Relaxed surfaces of GaFe9 (P4/m)

Miller indices refer to the conventional cell with roughly a = 6.4 Å, c = 2.9 Å. A slab's termination, or an adsorbate's site, needn't be the most stable one. Unless it was free, the lattice is the bulk crystal's, which may come from another functional.

A (100) slab (36 Fe and 4 Ga atoms, net moment 95.8 μB), relaxed in r2SCAN:
40
Lattice="2.9299 0 0 0 12.7318 0 0 0 26.8718" pbc="T T F"
Ga 0 0.037 7.143
Fe 1.465 2.005 7.722
Fe 1.465 8.234 7.818
Fe 0 10.167 8.337
Fe 0 3.85 8.357
Fe 1.465 5.758 8.966
Fe 1.465 12.025 9.013
Fe 0 1.271 9.574
Fe 0 7.64 9.605
Fe 1.465 3.184 10.235
Fe 1.465 9.536 10.268
Fe 0 5.092 10.893
Fe 0 11.442 10.907
Fe 1.465 0.636 11.457
Fe 1.465 6.986 11.502
Fe 0 2.508 12.159
Fe 0 8.867 12.175
Fe 1.465 4.405 12.779
Fe 1.465 10.777 12.79
Ga 0 0.012 13.414
Ga 0 6.353 13.458
Fe 1.465 1.961 14.093
Fe 1.465 8.321 14.081
Fe 0 3.857 14.712
Fe 0 10.231 14.697
Fe 1.465 5.73 15.415
Fe 1.465 12.112 15.369
Fe 0 1.274 15.979
Fe 0 7.655 15.965
Fe 1.465 3.182 16.637
Fe 1.465 9.562 16.604
Fe 0 5.095 17.297
Fe 0 11.457 17.267
Fe 1.465 0.608 17.906
Fe 1.465 7.073 17.859
Fe 0 2.516 18.515
Fe 0 8.93 18.535
Fe 1.465 4.361 19.149
Fe 1.465 10.864 19.054
Ga 0 6.329 19.729

A (100) slab (18 Fe and 2 Ga atoms, net moment 47.9 μB), relaxed in r2SCAN with the first 8 atoms held:
20
Lattice="2.9299 0 0 0 6.3659 0 0 0 26.2303" pbc="T T F"
Fe 0 5.089 10.928
Fe 1.465 0.641 11.474
Fe 0 2.508 12.159
Fe 1.465 4.404 12.794
Ga 0 0 13.436
Fe 1.465 1.962 14.077
Fe 0 3.858 14.713
Fe 1.465 5.724 15.397
Ga 0 0.034 7.146
Fe 1.465 1.993 7.727
Fe 0 3.874 8.337
Fe 1.465 5.704 9.036
Fe 0 1.293 9.585
Fe 1.465 3.183 10.246
Fe 0 1.268 15.979
Fe 1.465 3.172 16.619
Fe 0 5.095 17.283
Fe 1.465 0.625 17.927
Fe 0 2.562 18.512
Fe 1.465 4.474 19.063

A (210) slab (72 Fe and 8 Ga atoms, net moment 193.1 μB), relaxed in r2SCAN:
80
Lattice="2.9299 0 0 0 28.4691 0 0 0 25.5276" pbc="T T F"
Fe 1.465 27.074 7.257
Fe 0 25.093 7.434
Fe 0 10.824 7.47
Fe 1.465 8.835 7.704
Fe 1.465 23.108 7.686
Fe 0 21.139 7.935
Fe 0 6.849 7.969
Fe 1.465 19.206 8.126
Fe 1.465 4.926 8.223
Ga 0 17.139 8.385
Ga 0 2.864 8.543
Fe 1.465 0.804 8.748
Fe 1.465 15.093 8.73
Fe 0 13.116 8.942
Fe 0 27.347 9.147
Fe 1.465 11.107 9.293
Fe 1.465 25.33 9.364
Fe 0 9.112 9.669
Fe 0 23.363 9.667
Fe 1.465 7.107 9.937
Fe 1.465 21.369 9.906
Fe 0 19.355 10.097
Fe 0 5.095 10.189
Fe 1.465 17.394 10.484
Fe 1.465 3.142 10.63
Fe 0 15.416 10.655
Fe 0 1.177 10.797
Fe 1.465 13.415 10.91
Fe 1.465 27.692 11.125
Ga 0 11.375 11.337
Ga 0 25.642 11.4
Fe 1.465 9.34 11.639
Fe 1.465 23.59 11.657
Fe 0 7.365 11.939
Fe 0 21.605 11.918
Fe 1.465 19.624 12.087
Fe 1.465 5.385 12.171
Fe 0 17.654 12.44
Fe 0 3.435 12.599
Fe 1.465 15.65 12.691
Fe 1.465 1.432 12.836
Fe 0 13.646 12.928
Fe 0 27.897 13.087
Fe 1.465 11.697 13.357
Fe 1.465 25.926 13.441
Fe 0 9.717 13.589
Fe 0 23.946 13.61
Fe 1.465 7.742 13.889
Fe 1.465 21.961 13.871
Ga 0 19.908 14.128
Ga 0 5.706 14.19
Fe 1.465 17.859 14.403
Fe 1.465 3.666 14.618
Fe 0 15.904 14.731
Fe 0 1.666 14.872
Fe 1.465 13.939 14.897
Fe 1.465 28.156 15.044
Fe 0 11.986 15.339
Fe 0 26.196 15.43
Fe 1.465 9.975 15.591
Fe 1.465 24.182 15.622
Fe 0 7.969 15.859
Fe 0 22.188 15.86
Fe 1.465 5.974 16.234
Fe 1.465 20.22 16.164
Fe 0 18.203 16.38
Fe 0 3.966 16.586
Fe 1.465 1.989 16.798
Fe 1.465 16.277 16.78
Ga 0 14.217 16.985
Ga 0 28.411 17.143
Fe 1.465 12.155 17.304
Fe 1.465 26.345 17.401
Fe 0 10.232 17.558
Fe 0 24.412 17.593
Fe 1.465 8.246 17.823
Fe 1.465 22.443 17.841
Fe 0 6.258 18.057
Fe 0 20.457 18.093
Fe 1.465 18.476 18.271

A (110) slab (27 Fe and 3 Ga atoms, net moment 72.4 μB), relaxed in r2SCAN with the first 10 atoms held:
30
Lattice="2.9299 0 0 0 9.0027 0 0 0 26.7734" pbc="T T F"
Fe 1.465 0 11.571
Ga 0 4.501 11.571
Fe 0 7.177 12.442
Fe 1.465 2.661 12.505
Fe 0 0.871 13.397
Fe 1.465 5.435 13.412
Fe 0 3.631 14.247
Fe 1.465 8.069 14.232
Fe 1.465 1.841 15.139
Fe 0 6.327 15.202
Ga 0 8.979 7.143
Fe 1.465 4.537 7.185
Fe 1.465 7.086 7.905
Fe 0 2.686 7.959
Fe 1.465 0.935 8.891
Fe 0 5.377 8.892
Fe 1.465 3.549 9.745
Fe 0 8.105 9.74
Fe 1.465 6.355 10.646
Fe 0 1.806 10.691
Fe 1.465 4.485 16.055
Ga 0 9.001 16.053
Fe 0 2.667 16.956
Fe 1.465 7.17 17.042
Fe 1.465 0.879 17.925
Fe 0 5.335 17.882
Fe 1.465 3.535 18.781
Fe 0 8.037 18.835
Fe 0 1.672 19.583
Fe 1.465 6.158 19.567

A (121) slab (54 Fe and 6 Ga atoms, net moment 144 μB), relaxed in r2SCAN:
60
Lattice="7.0078 0 0 2.45 8.2982 0 0 0 24.4122" pbc="T T F"
Ga 1.21 1.698 6.842
Fe 3.497 0.061 7.129
Fe 3.638 2.541 7.123
Fe 5.97 3.371 7.107
Fe 1.292 4.242 7.097
Fe 8.296 6.707 7.122
Fe 5.82 0.888 7.162
Fe 3.627 5.028 7.151
Fe 5.974 5.869 7.156
Fe 3.618 7.497 7.152
Fe 0.048 0.112 9.12
Fe 2.392 0.886 9.128
Fe 7.075 2.568 9.12
Fe 4.839 4.226 9.108
Fe 7.183 5.054 9.137
Fe 2.483 5.921 9.109
Fe 7.164 7.564 9.148
Fe 4.718 1.76 9.16
Ga 2.439 3.39 9.188
Fe 4.829 6.705 9.163
Fe 1.287 1.827 11.148
Fe 3.602 0.117 11.199
Fe 5.953 0.972 11.191
Fe 3.654 2.587 11.235
Fe 5.962 3.467 11.194
Fe 1.282 4.301 11.224
Ga 3.681 5.114 11.177
Fe 6.063 5.944 11.174
Fe 8.397 6.772 11.172
Fe 3.698 7.648 11.156
Fe 0.163 0.186 13.218
Fe 2.471 1.067 13.178
Fe 7.18 2.681 13.221
Fe 2.523 3.536 13.213
Fe 7.186 5.18 13.24
Fe 2.512 6.007 13.238
Ga 4.894 6.837 13.235
Fe 7.293 7.65 13.188
Fe 4.838 1.826 13.265
Fe 4.877 4.303 13.256
Ga 3.686 0.263 15.224
Fe 3.746 5.246 15.249
Fe 6.058 1.085 15.292
Fe 1.406 1.893 15.252
Fe 3.733 2.767 15.284
Fe 6.077 3.541 15.292
Fe 1.411 4.388 15.264
Fe 6.092 6.03 15.303
Fe 8.4 6.897 15.276
Fe 3.736 7.725 15.304
Fe 0.155 0.282 17.305
Fe 2.487 1.112 17.289
Fe 7.313 2.765 17.25
Fe 2.627 3.592 17.283
Fe 4.957 4.454 17.26
Fe 7.287 5.244 17.29
Fe 2.601 6.082 17.256
Fe 4.948 6.923 17.262
Fe 7.283 7.71 17.316
Ga 4.915 1.956 17.57

A (001) slab (36 Fe and 4 Ga atoms, net moment 98 μB), relaxed in r2SCAN with the first 20 atoms held:
40
Lattice="6.3659 0 0 0 6.3659 0 0 0 24.3947" pbc="T T F"
Ga 0 0 10
Fe 3.858 1.277 10
Fe 1.277 2.508 10
Fe 5.089 3.858 10
Fe 2.508 5.089 10
Fe 1.962 0.641 11.465
Fe 5.724 1.962 11.465
Fe 3.183 3.183 11.465
Fe 0.641 4.404 11.465
Fe 4.404 5.724 11.465
Ga 0 0 12.93
Fe 3.858 1.277 12.93
Fe 1.277 2.508 12.93
Fe 5.089 3.858 12.93
Fe 2.508 5.089 12.93
Fe 1.962 0.641 14.395
Fe 5.724 1.962 14.395
Fe 3.183 3.183 14.395
Fe 0.641 4.404 14.395
Fe 4.404 5.724 14.395
Ga 0 0 6.984
Fe 3.893 1.278 7.154
Fe 1.278 2.473 7.154
Fe 5.088 3.893 7.154
Fe 2.473 5.088 7.154
Fe 1.948 0.633 8.511
Fe 5.732 1.948 8.511
Fe 3.183 3.183 8.521
Fe 0.633 4.418 8.511
Fe 4.418 5.732 8.511
Fe 3.888 1.263 15.878
Fe 1.263 2.478 15.878
Fe 5.103 3.888 15.878
Fe 2.478 5.103 15.878
Ga 0 0 15.979
Fe 2.08 0.701 17.328
Fe 5.665 2.08 17.328
Fe 3.183 3.183 17.279
Fe 0.701 4.286 17.328
Fe 4.286 5.665 17.328

A (120) slab (36 Fe and 4 Ga atoms, net moment 97.5 μB), relaxed in r2SCAN with the first 15 atoms held:
40
Lattice="2.9299 0 0 0 14.2345 0 0 0 25.5002" pbc="T T F"
Fe 0 5.714 11.308
Ga 0 11.388 11.34
Fe 0 14.202 11.32
Fe 0 2.827 11.373
Fe 0 8.573 11.361
Fe 1.465 1.379 12.736
Fe 1.465 4.298 12.72
Fe 1.465 7.117 12.764
Fe 1.465 9.937 12.808
Fe 1.465 12.855 12.791
Fe 0 0.033 14.208
Ga 0 2.847 14.187
Fe 0 5.661 14.167
Fe 0 8.52 14.22
Fe 0 11.408 14.154
Fe 1.465 12.818 7.147
Fe 1.465 1.36 7.16
Fe 1.465 10.08 7.165
Fe 0 0.017 8.479
Fe 0 2.859 8.486
Ga 0 5.688 8.538
Fe 0 8.532 8.454
Fe 0 11.401 8.525
Fe 1.465 1.427 9.924
Fe 1.465 4.225 9.921
Fe 1.465 7.168 9.905
Fe 1.465 9.915 9.894
Fe 1.465 12.844 9.908
Fe 1.465 7.054 15.618
Fe 1.465 10.004 15.6
Fe 1.465 12.796 15.589
Fe 1.465 1.426 15.668
Fe 1.465 4.286 15.673
Fe 0 5.635 16.967
Ga 0 8.546 16.981
Fe 0 11.368 17.031
Fe 0 14.195 17.039
Fe 0 2.83 17.091
Fe 1.465 1.31 18.386
Fe 1.465 12.827 18.368

A (310) slab (54 Fe and 6 Ga atoms, net moment 143.6 μB), relaxed in r2SCAN:
60
Lattice="2.9299 0 0 0 20.1307 0 0 0 24.3066" pbc="T T F"
Fe 1.465 16.064 7.04
Ga 0 2.021 7.078
Fe 1.465 4.107 7.099
Fe 0 6.055 7.146
Fe 0 10.049 7.141
Fe 1.465 20.06 7.143
Fe 1.465 8.048 7.167
Fe 1.465 12.064 7.184
Fe 0 14.069 7.195
Fe 0 18.085 7.162
Fe 0 0.043 9.095
Fe 0 4.012 9.072
Fe 1.465 6.031 9.135
Fe 1.465 10.041 9.08
Fe 1.465 14.04 9.142
Fe 1.465 18.155 9.102
Fe 1.465 2.022 9.193
Fe 0 8.042 9.156
Fe 0 12.039 9.164
Ga 0 16.096 9.16
Fe 1.465 4.017 11.088
Ga 0 10.063 11.148
Fe 0 18.106 11.103
Fe 1.465 20.128 11.131
Fe 0 2.019 11.172
Fe 0 6.002 11.163
Fe 1.465 8 11.155
Fe 1.465 12.125 11.159
Fe 0 14.127 11.153
Fe 1.465 16.111 11.214
Fe 1.465 1.966 13.148
Fe 0 8.09 13.144
Fe 0 12.072 13.134
Fe 1.465 18.111 13.093
Ga 0 4.028 13.158
Fe 1.465 6.092 13.152
Fe 1.465 10.074 13.218
Fe 1.465 14.095 13.176
Fe 0 16.117 13.204
Fe 0 20.095 13.153
Fe 0 2.053 15.142
Fe 1.465 12.069 15.113
Ga 0 18.126 15.147
Fe 1.465 0.051 15.165
Fe 1.465 4.05 15.227
Fe 0 6.049 15.15
Fe 1.465 8.06 15.171
Fe 0 10.08 15.234
Fe 0 14.049 15.211
Fe 1.465 16.067 15.205
Fe 0 0.022 17.112
Fe 1.465 2.027 17.123
Fe 1.465 6.043 17.139
Fe 0 16.137 17.145
Fe 0 4.043 17.165
Fe 0 8.037 17.16
Fe 1.465 9.985 17.208
Ga 0 12.07 17.229
Fe 1.465 14.162 17.164
Fe 1.465 18.158 17.266

A (101) slab (36 Fe and 4 Ga atoms, net moment 97.4 μB), relaxed in r2SCAN:
40
Lattice="6.3659 0 0 0 7.0078 0 0 0 24.2499" pbc="T T F"
Fe 1.381 3.416 7.177
Fe 4.398 6.812 7.199
Fe 3.843 2.319 7.639
Fe 0.6 5.731 7.672
Ga 0.043 1.216 7.874
Fe 3.184 4.716 8.162
Fe 2.478 0.084 8.619
Fe 5.722 3.638 8.578
Fe 1.935 2.417 9.194
Fe 5.089 5.937 9.239
Fe 4.423 1.259 9.69
Fe 1.264 4.738 9.753
Fe 0.638 0.095 10.245
Fe 3.86 3.606 10.272
Ga 6.351 2.464 10.772
Fe 3.169 5.956 10.801
Fe 2.52 1.286 11.319
Fe 5.719 4.841 11.338
Fe 5.091 0.163 11.842
Fe 1.954 3.643 11.859
Fe 4.412 2.482 12.391
Fe 1.275 5.962 12.408
Fe 0.647 1.284 12.911
Fe 3.846 4.839 12.931
Fe 3.197 0.169 13.449
Ga 0.015 3.661 13.478
Fe 2.506 2.519 13.978
Fe 5.728 6.03 14.005
Fe 5.102 1.387 14.497
Fe 1.943 4.866 14.56
Fe 1.277 0.188 15.011
Fe 4.431 3.708 15.056
Fe 3.888 6.041 15.631
Fe 0.644 2.487 15.672
Fe 3.182 1.409 16.087
Ga 6.322 4.909 16.376
Fe 5.766 0.394 16.578
Fe 2.522 3.806 16.611
Fe 4.985 2.708 17.073
Fe 1.968 6.32 17.051

A (111) slab (45 Fe and 5 Ga atoms, net moment 121.4 μB), relaxed in r2SCAN with the first 18 atoms held:
50
Lattice="7.0078 0 0 1.225 6.8999 0 0 0 26.1858" pbc="T T F"
Fe 2.163 3.031 10.977
Fe 6.836 2.238 11.228
Fe 4.528 1.393 11.472
Fe 2.173 0.685 11.749
Fe 8.062 6.756 11.981
Fe 5.717 5.928 12.213
Fe 3.363 5.22 12.49
Fe 1.055 4.376 12.734
Fe 5.727 3.582 12.985
Ga 3.333 2.793 13.209
Fe 0.938 2.004 13.433
Fe 5.611 1.211 13.684
Fe 3.303 0.367 13.927
Fe 2.173 6.558 14.205
Fe 6.837 5.73 14.437
Fe 4.492 4.901 14.669
Fe 2.138 4.193 14.946
Fe 6.837 3.349 15.19
Fe 2.474 1.935 7.212
Fe 7.094 1.106 7.389
Fe 4.631 0.449 7.679
Fe 3.526 6.459 7.84
Ga 5.792 4.83 8.015
Fe 1.168 5.663 8.104
Fe 3.397 4.017 8.478
Fe 1.038 3.249 8.728
Fe 5.702 2.446 8.925
Fe 3.4 1.699 9.348
Fe 1.07 0.889 9.542
Fe 5.731 0.081 9.761
Fe 4.608 6.203 10.008
Fe 2.287 5.384 10.26
Fe 6.939 4.608 10.459
Ga 4.568 3.808 10.751
Fe 4.492 2.561 15.449
Ga 2.093 1.768 15.668
Fe 6.729 0.979 15.949
Fe 4.376 0.209 16.143
Fe 3.28 6.266 16.411
Fe 7.944 5.504 16.649
Fe 5.608 4.708 16.835
Fe 3.306 3.884 17.147
Fe 0.976 3.14 17.489
Fe 5.61 2.362 17.676
Fe 3.281 1.526 17.928
Fe 6.701 6.819 18.299
Ga 0.858 0.765 18.387
Fe 4.377 5.971 18.497
Fe 1.907 5.15 18.765
Fe 6.533 4.461 18.975

A (130) slab (54 Fe and 6 Ga atoms, net moment 145.2 μB), relaxed in r2SCAN with the first 26 atoms held:
60
Lattice="2.9299 0 0 0 20.1307 0 0 0 27.7869" pbc="T T F"
Fe 1.465 4.81 11.525
Fe 0 14.861 11.462
Fe 1.465 2.013 11.88
Ga 0 12.078 11.88
Fe 1.465 19.346 12.235
Fe 0 9.295 12.298
Fe 0 6.457 12.65
Fe 1.465 16.46 12.665
Fe 0 3.608 13.124
Fe 1.465 13.736 13.109
Fe 0 0.77 13.475
Fe 1.465 10.85 13.538
Fe 1.465 8.052 13.893
Ga 0 18.118 13.893
Fe 1.465 5.255 14.249
Fe 0 15.335 14.311
Fe 1.465 2.368 14.678
Fe 0 12.496 14.663
Fe 0 9.647 15.137
Fe 1.465 19.776 15.122
Fe 0 6.809 15.489
Fe 1.465 16.889 15.552
Ga 0 4.026 15.907
Fe 1.465 14.091 15.907
Fe 0 1.243 16.325
Fe 1.465 11.294 16.262
Fe 1.465 15.7 7.147
Fe 1.465 13.009 7.507
Ga 0 0.026 7.946
Fe 0 17.33 8.267
Fe 0 14.528 8.654
Fe 0 11.682 9.002
Fe 1.465 1.694 9.116
Fe 0 8.921 9.521
Fe 1.465 18.874 9.495
Ga 0 6.031 9.924
Fe 1.465 16.116 9.889
Fe 1.465 13.27 10.214
Fe 0 3.277 10.287
Fe 0 0.428 10.647
Fe 1.465 10.441 10.612
Fe 1.465 7.709 11.056
Fe 0 17.704 11.101
Fe 1.465 8.407 16.728
Fe 0 18.509 16.704
Fe 1.465 5.69 17.129
Fe 0 15.681 17.145
Fe 1.465 2.791 17.528
Fe 0 12.856 17.515
Ga 0 10.071 17.867
Fe 1.465 20.116 17.907
Fe 1.465 17.281 18.347
Fe 0 7.268 18.357
Fe 1.465 14.533 18.63
Fe 0 4.415 18.694
Fe 0 1.6 19.135
Fe 0 18.929 19.506
Fe 1.465 5.918 19.849
Fe 1.465 3.193 20.252
Fe 1.465 0.428 20.62

A (312) slab (81 Fe and 9 Ga atoms, net moment 220.1 μB), relaxed in r2SCAN:
90
Lattice="9.4675 0 0 1.8135 10.5876 0 0 0 23.6757" pbc="T T F"
Fe 8.223 5.722 7.082
Ga 9.573 7.83 7.07
Fe 5.799 1.345 7.166
Fe 0.82 1.416 7.161
Fe 2.06 3.637 7.207
Fe 6.905 3.6 7.214
Fe 3.551 5.623 7.199
Fe 4.816 7.752 7.173
Fe 6.144 9.83 7.166
Fe 10.885 9.925 7.179
Ga 3.372 1.578 7.951
Fe 1.235 5.813 8.196
Fe 2.538 7.936 8.215
Fe 7.264 7.949 8.201
Fe 3.844 10.028 8.19
Fe 8.109 1.599 8.271
Fe 4.661 3.713 8.287
Fe 9.336 3.773 8.28
Fe 5.97 5.841 8.266
Fe 8.665 10.024 8.266
Fe 5.948 1.937 9.445
Fe 1.217 1.987 9.419
Fe 6.489 10.412 9.416
Fe 2.524 4.085 9.467
Fe 7.22 4.057 9.478
Fe 3.818 6.209 9.49
Ga 8.567 6.218 9.515
Fe 5.124 8.326 9.471
Fe 9.929 8.344 9.53
Fe 11.23 10.441 9.497
Ga 2.474 0.157 10.616
Fe 3.793 2.293 10.599
Fe 1.631 6.501 10.645
Fe 2.948 8.602 10.648
Fe 7.725 8.602 10.626
Fe 7.213 0.159 10.674
Fe 8.504 2.296 10.668
Fe 5.091 4.403 10.665
Fe 9.855 4.37 10.659
Fe 6.34 6.539 10.664
Fe 0.276 0.522 11.849
Fe 5.004 0.469 11.79
Fe 1.649 2.583 11.805
Fe 6.316 2.563 11.796
Fe 2.92 4.722 11.838
Ga 7.654 4.722 11.838
Fe 5.564 8.923 11.827
Fe 4.191 6.862 11.871
Fe 8.992 6.882 11.88
Fe 10.304 8.975 11.886
Fe 2.893 0.843 13.028
Fe 7.583 0.843 13.05
Fe 4.209 2.944 13.031
Fe 8.968 2.906 13.012
Fe 10.217 5.042 13.011
Fe 5.453 5.075 13.017
Fe 6.804 7.149 13.008
Fe 8.095 9.286 13.001
Fe 2.048 7.151 13.077
Ga 3.366 9.288 13.06
Fe 5.379 1.101 14.145
Fe 0.716 1.119 14.205
Fe 2.023 3.236 14.185
Ga 6.741 3.227 14.16
Fe 3.317 5.36 14.209
Fe 8.088 5.388 14.198
Fe 9.36 7.508 14.23
Fe 5.891 9.592 14.179
Fe 4.623 7.458 14.257
Fe 10.632 9.62 14.26
Fe 9.338 3.604 15.41
Fe 1.18 5.732 15.388
Fe 5.972 5.672 15.395
Fe 7.199 7.845 15.404
Fe 8.457 10.008 15.41
Fe 3.303 1.508 15.461
Fe 8.044 1.496 15.474
Fe 4.606 3.632 15.479
Fe 3.81 10.005 15.486
Ga 2.469 7.867 15.725
Fe 1.025 1.693 16.503
Fe 2.289 3.822 16.477
Fe 3.781 5.808 16.469
Fe 8.403 5.845 16.461
Fe 5.021 8.029 16.515
Fe 9.509 8.1 16.51
Fe 6.237 10.108 16.497
Fe 10.978 10.203 16.51
Ga 5.735 1.615 16.606
Fe 7.085 3.723 16.593

A (201) slab (45 Fe and 5 Ga atoms, net moment 121.4 μB), relaxed in r2SCAN with the first 19 atoms held:
50
Lattice="6.3659 0 0 0 8.6523 0 0 0 24.6677" pbc="T T F"
Fe 4.404 4.489 10.487
Fe 5.089 2.123 10.674
Fe 5.724 8.388 10.88
Ga 0 5.953 11.131
Fe 0.641 3.518 11.381
Fe 1.277 1.13 11.588
Fe 1.962 7.417 11.774
Fe 2.508 5.014 11.995
Fe 3.183 2.619 12.209
Fe 3.858 0.224 12.422
Fe 4.404 6.473 12.643
Fe 5.089 4.108 12.829
Fe 5.724 1.72 13.036
Ga 0 7.937 13.286
Fe 0.641 5.502 13.537
Fe 1.277 3.115 13.744
Fe 1.962 0.749 13.93
Fe 2.508 6.998 14.151
Fe 3.183 4.603 14.364
Fe 0.607 8.236 7.25
Fe 1.308 5.836 7.369
Fe 2.014 3.349 7.571
Fe 2.61 0.966 7.729
Fe 3.176 7.267 7.938
Fe 3.842 4.898 8.141
Fe 4.391 2.472 8.343
Fe 5.033 0.12 8.617
Fe 5.709 6.449 8.715
Ga 6.3 3.984 8.825
Fe 0.61 1.559 9.08
Fe 1.272 7.805 9.452
Fe 1.926 5.401 9.612
Fe 2.508 3.009 9.849
Fe 3.17 0.631 10.091
Fe 3.841 6.882 10.285
Fe 3.848 2.216 14.575
Fe 4.44 8.48 14.812
Fe 5.089 6.093 14.982
Fe 5.721 3.687 15.155
Ga 0.073 1.244 15.566
Fe 0.665 7.415 15.711
Fe 1.296 5.06 15.885
Fe 2.032 2.736 16.111
Fe 2.532 0.308 16.296
Fe 3.185 6.581 16.502
Fe 3.886 4.233 16.719
Fe 4.362 1.859 16.903
Fe 5.056 8.081 17.054
Fe 5.735 5.765 17.27
Ga 0.005 3.342 17.536

A (431) slab (81 Fe and 9 Ga atoms, net moment 220.4 μB), relaxed in r2SCAN:
90
Lattice="9.4675 0 0 -1.5602 10.7401 0 0 0 23.5628" pbc="T T F"
Fe 8.155 1.805 7.111
Fe 2.377 4.004 7.15
Ga 1.066 6.228 7.128
Fe 3.481 1.797 7.165
Fe 6.898 3.974 7.213
Fe 5.692 6.117 7.17
Fe -0.295 8.296 7.185
Fe 4.496 8.294 7.172
Fe 3.25 10.441 7.175
Fe 7.927 10.443 7.184
Ga -0.035 3.831 8.106
Fe 1.255 1.642 8.181
Fe 4.706 3.764 8.238
Fe 3.456 5.931 8.243
Fe 8.158 6.006 8.166
Fe 2.242 8.147 8.235
Fe 6.915 8.078 8.237
Fe 0.967 10.242 8.198
Fe 5.651 10.232 8.196
Fe 5.996 1.62 8.265
Fe 3.83 1.223 9.447
Fe 2.546 3.364 9.412
Fe 6.041 5.534 9.45
Fe 0.088 7.657 9.424
Fe 4.767 7.665 9.413
Fe -1.154 9.785 9.404
Ga 8.584 1.22 9.5
Fe 7.277 3.387 9.453
Fe 1.35 5.513 9.512
Fe 3.548 9.832 9.467
Fe 1.633 0.861 10.569
Fe 6.353 0.884 10.639
Fe 0.426 3.04 10.63
Fe 5.114 3.018 10.634
Fe 3.861 5.146 10.581
Fe 8.639 5.145 10.567
Fe 2.639 7.307 10.636
Fe 7.392 7.278 10.584
Fe 1.363 9.447 10.624
Ga 6.1 9.462 10.612
Fe 2.93 2.621 11.727
Fe 4.194 0.498 11.801
Fe 9.004 0.488 11.836
Fe 7.741 2.611 11.762
Fe 1.735 4.781 11.802
Fe 6.494 4.751 11.755
Fe 0.453 6.925 11.781
Ga 5.187 6.925 11.781
Fe -0.828 9.068 11.761
Fe 3.88 9.098 11.807
Fe 2.041 0.069 12.933
Fe 6.82 0.091 12.929
Fe 5.582 2.225 12.923
Fe -0.456 4.402 12.939
Fe 7.735 6.542 12.927
Fe 0.834 2.248 12.994
Ga 4.274 4.387 12.951
Fe 2.983 6.571 12.979
Fe 1.736 8.704 12.996
Fe 6.513 8.704 12.981
Ga 3.35 1.889 14.063
Fe 8.105 1.886 14.116
Fe 6.826 4.017 14.096
Fe 0.819 6.192 14.139
Fe 5.607 6.184 14.15
Fe -0.443 8.336 14.051
Fe 4.333 8.315 14.113
Fe 3.097 10.462 14.109
Fe 2.061 4.065 14.159
Fe 7.828 10.485 14.151
Fe 5.938 1.489 15.298
Fe 8.132 5.702 15.328
Fe 3.46 5.771 15.326
Fe 6.918 7.918 15.32
Fe 5.668 10.085 15.325
Fe 1.212 1.467 15.382
Fe -0.06 3.607 15.365
Fe 4.723 3.617 15.366
Fe 2.216 7.843 15.397
Ga 0.942 10.018 15.457
Fe 3.476 9.875 16.35
Fe 8.453 1.312 16.398
Fe 2.448 3.407 16.379
Fe 7.124 3.408 16.387
Fe 1.202 5.553 16.378
Fe 5.878 5.555 16.39
Ga -0.16 7.621 16.435
Fe 4.682 7.732 16.392
Fe 7.998 9.845 16.413
Fe 3.779 1.304 16.452

A (211) slab (54 Fe and 6 Ga atoms, net moment 145.8 μB), relaxed in r2SCAN:
60
Lattice="7.0078 0 0 -2.45 8.2982 0 0 0 26.0338" pbc="T T F"
Fe -0.088 3.614 7.332
Fe 2.195 7.746 7.31
Fe 3.461 5.532 7.542
Fe 1.103 1.369 7.558
Ga 4.413 3.174 7.625
Fe -0.271 7.429 7.932
Fe 5.826 1.326 8.392
Fe 1.101 5.484 8.393
Fe 2.138 3.315 8.631
Fe 4.447 7.443 8.741
Fe 3.378 1.134 8.946
Fe -1.333 5.242 8.96
Fe -0.128 3.12 9.598
Fe 2.13 7.322 9.568
Fe 1.076 0.974 9.959
Ga 3.338 5.096 10.005
Fe 4.517 2.907 10.317
Fe -0.218 7.121 10.347
Fe 5.72 0.818 10.807
Fe 0.936 4.972 10.789
Fe 2.188 2.858 11.135
Fe 4.494 6.993 11.196
Fe 3.357 0.712 11.517
Fe -1.404 4.799 11.533
Fe -0.164 2.684 12.028
Ga 2.112 6.828 12.028
Fe 1.053 0.54 12.414
Fe 3.309 4.637 12.456
Fe 4.488 2.504 12.818
Fe -0.292 6.656 12.789
Fe 5.733 0.412 13.245
Fe 0.953 4.563 13.216
Fe 2.132 2.43 13.577
Fe 4.388 6.527 13.619
Ga 3.329 0.24 14.006
Fe 5.604 4.383 14.006
Fe -0.163 2.269 14.501
Fe 2.084 6.356 14.517
Fe 0.946 0.075 14.838
Fe 3.252 4.21 14.898
Fe 4.504 2.096 15.245
Fe -0.28 6.25 15.227
Fe 0.923 4.161 15.717
Fe 3.209 8.245 15.687
Ga 2.103 1.972 16.028
Fe 4.365 6.094 16.074
Fe 5.569 3.948 16.436
Fe 0.861 8.044 16.466
Fe -0.234 1.826 17.073
Fe 2.062 5.934 17.088
Fe -1.457 7.923 17.293
Fe 3.302 3.752 17.403
Fe 4.339 1.584 17.641
Fe -0.386 5.742 17.642
Fe 3.262 7.937 18.102
Ga 1.028 3.893 18.408
Fe 1.979 1.536 18.491
Fe 4.338 5.699 18.476
Fe 5.529 3.454 18.702
Fe 0.796 7.619 18.723
